Relaxed crystal structures

Sc4Co3Ru (Im-3m), relaxed in r2SCAN:
{"group": "Im-3m", "cell": {"a": 6.302}, "sites": [["Ru", "2a", 0, 0, 0], ["Co", "6b", 0, 0.5, 0.5], ["Sc", "8c", 0.25, 0.25, 0.25]]}

ScMgCo4B4 (P4/mmm), relaxed in r2SCAN:
{"group": "P4/mmm", "cell": {"a": 3.453, "c": 8.26}, "sites": [["Sc", "1a", 0, 0, 0], ["Mg", "1d", 0.5, 0.5, 0.5], ["Co", "4i", 0, 0.5, 0.2539], ["B", "2g", 0, 0, 0.3809], ["B", "2h", 0.5, 0.5, 0.1243]]}

ScMgCo4B4 (Cmmm), relaxed in r2SCAN:
{"group": "Cmmm", "cell": {"a": 4.873, "b": 8.306, "c": 4.87}, "sites": [["Sc", "2a", 0, 0, 0], ["Mg", "2c", 0.5, 0, 0.5], ["Co", "8m", 0.25, 0.25, 0.2543], ["B", "4i", 0, 0.3759, 0], ["B", "4j", 0, 0.1181, 0.5]]}

ScMgCo4B4 (I41/amd), no spin, relaxed in r2SCAN:
{"group": "I4_1/amd", "origin": 1, "cell": {"a": 4.875, "c": 16.566}, "sites": [["Sc", "4a", 0, 0, 0], ["Mg", "4b", 0, 0, 0.5], ["Co", "16f", 0.2553, 0.25, 0.125], ["B", "8e", 0, 0, 0.1876], ["B", "8e", 0, 0, 0.3082]]}

ScZrMnCo3 (R3m), relaxed in r2SCAN:
{"group": "R3m", "cell": {"a": 4.97, "c": 11.982}, "sites": [["Sc", "3a", 0, 0, 0], ["Zr", "3a", 0, 0, 0.2503], ["Mn", "3a", 0, 0, 0.6246], ["Co", "9b", 0.1674, 0.8326, 0.4584]]}

ScMgCo4B4 (Pmmn), no spin, relaxed in r2SCAN:
{"group": "Pmmn", "origin": 2, "cell": {"a": 3.447, "b": 8.297, "c": 6.895}, "sites": [["Sc", "2a", 0.25, 0.25, 0.1248], ["Mg", "2a", 0.25, 0.25, 0.6255], ["Co", "4e", 0.25, 0.5013, 0.3764], ["Co", "4e", 0.25, 0.4987, 0.8736], ["B", "4e", 0.25, 0.6288, 0.1226], ["B", "4e", 0.25, 0.6283, 0.6272]]}

ScMgCo4B4 (P21/m), relaxed in r2SCAN:
{"group": "P2_1/m", "cell": {"a": 4.805, "b": 4.879, "c": 9.759, "beta": 120.55}, "sites": [["Sc", "2e", -0.0006, 0.25, 0.1247], ["Mg", "2e", 0.0007, 0.25, 0.6253], ["Co", "4f", 0.5032, -0.002, 0.1271], ["Co", "4f", 0.5033, -0.0013, 0.3773], ["B", "2e", 0.7583, 0.25, 0.3149], ["B", "2e", 0.2479, 0.25, 0.9396], ["B", "2e", 0.7555, 0.25, 0.8136], ["B", "2e", 0.2381, 0.25, 0.4321]]}
